Relaxed structures: Ag2Ga with Pb on 1 of 9 Ga sites

The cell and atoms relaxed within their starting symmetry. The learned potential PET-MAD chose the sites of any additives.

The crystal (Ag18Ga8Pb), relaxed in r2SCAN:
{"group": "R3", "cell": {"a": 13.581, "c": 8.773}, "sites": [["Ag", "9b", 0.0889, 0.5293, 0.0035], ["Ag", "9b", 0.0982, 0.2282, 0.6659], ["Ag", "9b", 0.0982, 0.2277, 0.005], ["Ag", "9b", 0.2038, 0.7634, 0.8317], ["Ag", "9b", 0.2081, 0.7582, 0.1681], ["Ag", "9b", 0.2114, 0.1215, 0.8358], ["Ga", "3a", 0, 0, 0.6681], ["Ga", "3a", 0, 0, 0.9777], ["Ga", "9b", 0.0006, 0.3348, 0.5025], ["Ga", "9b", 0.0021, 0.6673, 0.666], ["Pb", "3a", 0, 0, 0.3184]]}
